Relaxed structures from a DFT study of an ordered monolayer of the alkyne C10H18 (Si-H* + R-C≡CH → Si-CH=CHR*, R = octyl) on Si(100)-(2×1), with one H on each dimer atom; 3.38 molecules per nm², 2 per cell

They can include metastable forms, forms that only their symmetry keeps from distorting, and reference structures, such as a clean host or a free molecule. Many lattices were held, and may come from another functional. Learned potentials proposed many of the starting structures, and made any amorphous part.

A slab (20 C, 48 H and 28 Si atoms), relaxed in rev-vdW-DF2 with the first 16 atoms held:
96
Lattice="5.4358 -5.4358 0 5.4358 5.4358 0 0 0 42" pbc="T T F"
H 3.521 -1.914 1
H 4.632 -0.804 1
H 0.806 0.806 1.005
H 6.239 0.804 1
H 1.912 1.912 1.005
H 7.35 1.914 1
H 3.524 3.523 1.005
H 4.63 4.63 1.005
Si 2.718 -2.718 1.928
Si 0 0 1.928
Si 5.436 0 1.928
Si 2.718 2.718 1.928
Si 4.077 -4.077 3.287
Si 1.359 -1.359 3.287
Si 6.795 -1.359 3.287
Si 4.077 1.359 3.287
Si 5.408 -2.695 4.658
Si 2.74 -0.024 4.662
Si 8.134 0.024 4.659
Si 5.463 2.694 4.659
Si 6.787 -4.079 5.947
Si 4.084 4.08 5.946
Si 4.077 -1.361 6.115
Si 6.799 1.358 6.112
Si 8.147 -2.71 7.261
Si 0.005 -0.005 7.293
Si 5.433 0.006 7.521
Si 8.154 2.715 7.532
Si 4.161 -4.149 8.795
Si 6.874 -1.427 8.772
Si 3.99 1.445 8.759
Si 6.725 4.145 8.802
Si 5.976 -3.229 10.003
Si 8.656 -0.502 10.024
Si 2.242 0.487 10.046
Si 4.921 3.212 10.032
H 5.611 -2.818 11.403
H 8.236 -0.101 11.421
H 2.619 -2.067 11.608
H 6.043 1.671 11.71
C 5.329 2.51 11.715
C 2.689 0.037 11.809
C 2.786 -1.216 12.287
H 2.862 0.871 12.505
C 4.749 2.846 12.878
H 4.023 3.673 12.899
H 3.877 -3.544 13.221
H 5.106 -2.299 13.447
H 5.583 0.19 13.547
C 3.075 -1.59 13.713
H 6.926 1.312 13.783
C 4.15 -2.676 13.855
H 2.137 -1.967 14.17
C 5.955 0.996 14.208
C 4.977 2.169 14.198
H 3.357 -0.689 14.288
H 3.994 1.834 14.593
H 10.543 0.315 14.806
H 5.31 2.933 14.931
H 6.369 -3.899 14.98
H 6.889 -1.524 15.111
C 4.361 -3.144 15.294
H 8.168 -0.314 15.278
C 5.413 -4.249 15.42
C 6.176 0.461 15.621
C 7.212 -0.658 15.721
H 8.836 1.933 15.711
H 4.658 -2.283 15.923
H 5.212 0.107 16.037
H 6.491 1.298 16.276
H 6.418 4.204 16.403
H 2.231 0.003 16.571
H 2.756 2.351 16.716
C 5.65 -4.695 16.865
H 4.018 3.576 16.87
C 1.275 -0.351 17.008
C 7.451 -1.101 17.166
C 8.498 -2.203 17.311
H 10.131 0.384 17.299
H 5.945 -3.818 17.472
H 6.493 -1.443 17.607
H 7.76 -0.223 17.766
H 7.704 2.644 18.014
H 3.536 -1.561 18.188
H 4.062 0.809 18.315
C 1.509 -0.791 18.454
H 5.328 2.039 18.496
C 2.561 -1.892 18.583
C 3.302 2.806 18.759
C 4.354 1.705 18.888
H 5.988 4.299 18.886
H 1.813 0.085 19.055
H 7.782 -2.971 19.2
H 9.044 -1.747 19.351
H 2.709 -2.193 19.632
H 4.502 1.399 19.936

A slab (20 C, 48 H and 28 Si atoms), relaxed in rev-vdW-DF2 with the first 16 atoms held:
96
Lattice="8.1537 -2.7179 0 5.4358 5.4358 0 0 0 42" pbc="T T F"
H 4.632 -0.804 1
H 0.806 0.806 1.005
H 6.239 0.804 1
H 1.912 1.912 1.005
H 7.35 1.914 1
H 3.523 3.524 1.005
H 8.957 3.522 1
H 4.63 4.63 1.005
Si 0 0 1.928
Si 5.436 0 1.928
Si 2.718 2.718 1.928
Si 8.154 2.718 1.928
Si 6.795 -1.359 3.287
Si 4.077 1.359 3.287
Si 9.513 1.359 3.287
Si 6.795 4.077 3.287
Si 8.129 0.023 4.65
Si 2.741 -0.023 4.654
Si 5.459 2.693 4.653
Si 10.85 2.742 4.652
Si 9.51 -1.356 5.934
Si 4.079 4.077 5.936
Si 6.799 1.359 6.099
Si 9.513 4.074 6.101
Si 10.859 0.012 7.257
Si 5.445 5.429 7.26
Si 5.431 0.007 7.501
Si 8.155 2.717 7.514
Si 6.862 -1.442 8.739
Si 3.99 1.445 8.737
Si 9.581 1.284 8.784
Si 6.732 4.152 8.77
Si 8.658 -0.547 9.965
Si 2.244 0.502 10.016
Si 11.392 2.21 9.991
Si 4.943 3.211 9.996
H 7.488 2.306 11.117
H 8.253 -0.242 11.38
H 11.044 2.636 11.397
C 5.486 2.638 11.693
C 2.837 0.173 11.769
H 3.918 0.001 11.879
C 6.744 2.228 11.928
H 9.287 1.374 12.506
H 4.742 2.562 12.5
H 0.981 0.324 12.762
C 2.065 0.162 12.87
H 7.044 0.54 13.206
C 7.264 1.628 13.204
H 9.013 2.896 13.349
C 8.771 1.819 13.377
H 4.563 -0.655 13.802
H 11.315 0.762 13.943
H 6.713 2.045 14.067
C 2.52 -0.092 14.283
H 4.374 1.013 14.343
C 4.026 -0.02 14.532
H 11.135 2.376 14.64
H 7.569 4.35 14.593
H 9.032 0.125 14.695
C 9.321 1.195 14.655
C 10.839 1.317 14.776
H 2.001 0.623 14.954
H 6.478 -0.915 15.406
H 5.248 3.136 15.442
H 8.844 1.668 15.536
C 4.433 -0.452 15.942
H 6.251 0.715 16.043
C 11.381 0.809 16.111
H 9.547 3.938 16.113
H 5.013 4.75 16.122
C 5.939 -0.337 16.184
H 2.954 2.462 16.24
C 4.739 3.684 16.26
H 3.892 0.158 16.692
H 10.876 1.35 16.936
H 8.433 -1.237 16.989
H 7.32 2.81 16.967
C 6.389 -0.813 17.565
H 8.189 0.383 17.649
C 5.271 3.195 17.608
H 6.089 -1.87 17.706
H 5.003 2.13 17.74
H 7.07 4.43 17.651
C 7.897 -0.676 17.782
C 6.782 3.37 17.75
H 5.853 -0.238 18.346
H 4.754 3.739 18.419
H 2.294 1.174 18.585
H 7.147 3.012 18.727
C 8.374 -1.16 19.151
H 8.1 -2.224 19.277
C 9.88 -0.988 19.35
H 10.171 0.072 19.268
H 7.829 -0.609 19.94
H 2.051 1.367 20.337

A slab (20 C, 48 H and 28 Si atoms), relaxed in rev-vdW-DF2 with the first 16 atoms held:
96
Lattice="8.1537 -2.7179 0 5.4358 5.4358 0 0 0 42" pbc="T T F"
H 4.632 -0.804 1
H 0.806 0.806 1.005
H 6.239 0.804 1
H 1.912 1.912 1.005
H 7.35 1.914 1
H 3.523 3.524 1.005
H 8.957 3.522 1
H 4.63 4.63 1.005
Si 0 0 1.928
Si 5.436 0 1.928
Si 2.718 2.718 1.928
Si 8.154 2.718 1.928
Si 6.795 -1.359 3.287
Si 4.077 1.359 3.287
Si 9.513 1.359 3.287
Si 6.795 4.077 3.287
Si 8.129 0.024 4.65
Si 10.848 2.742 4.65
Si 2.74 -0.022 4.655
Si 5.459 2.694 4.656
Si 9.505 -1.359 5.937
Si 12.224 1.36 5.936
Si 4.08 -1.36 6.098
Si 6.8 1.359 6.1
Si 10.864 0 7.261
Si 13.582 2.717 7.263
Si 5.445 -0.006 7.506
Si 8.166 2.712 7.507
Si 4.002 1.423 8.742
Si 6.722 4.139 8.743
Si 6.882 -1.422 8.774
Si 9.603 1.294 8.777
Si 8.672 -0.488 10.019
Si 2.204 0.502 9.953
Si 11.39 2.233 10.019
Si 4.921 3.222 9.953
H 2.576 0.119 11.356
H 5.297 2.84 11.356
H 5.394 -0.727 11.718
H 8.123 1.991 11.719
C 8.232 -0.123 11.803
C 10.951 2.596 11.804
C 5.295 -1.628 12.344
C 8.013 1.09 12.342
H 8.107 -1.002 12.456
H 10.829 1.719 12.46
H 5.492 1.501 13.239
H 8.211 4.221 13.245
H 3.609 0.33 13.369
H 6.324 3.047 13.362
C 4.868 -1.392 13.764
C 3.518 -0.663 13.849
C 7.585 1.327 13.761
C 6.233 2.055 13.843
H 5.632 -0.787 14.291
H 7.525 0.358 14.29
H 8.346 1.933 14.291
H 10.25 3.076 14.294
H 0.915 -0.298 14.675
H 3.632 2.42 14.671
H 1.757 1.239 14.865
H 4.472 3.959 14.861
C 2.988 -0.497 15.271
C 1.644 0.234 15.317
C 5.703 2.225 15.265
C 4.359 2.954 15.312
H 5.598 1.23 15.739
H 8.315 3.942 15.74
H 3.727 0.048 15.887
H 6.443 2.772 15.878
H 7.172 -2.106 16.099
H 9.888 0.617 16.098
H 8.028 -0.585 16.365
H 10.742 2.136 16.365
C 1.073 0.37 16.729
C 3.789 3.09 16.725
C 7.891 -1.603 16.775
C 10.608 1.117 16.774
H 3.664 2.082 17.165
H 6.382 4.799 17.171
H 1.804 0.891 17.376
H 4.524 3.607 17.37
H 5.233 -1.229 17.492
H 7.951 1.499 17.49
H 6.067 0.284 17.901
H 8.789 3.006 17.911
C 7.284 -1.508 18.176
C 5.946 -0.77 18.197
C 10.001 1.208 18.175
C 8.664 1.95 18.199
H 9.87 0.187 18.576
H 12.589 2.907 18.58
H 7.998 -1.005 18.853
H 10.717 1.707 18.853
H 5.486 -0.784 19.198
H 8.202 1.928 19.2
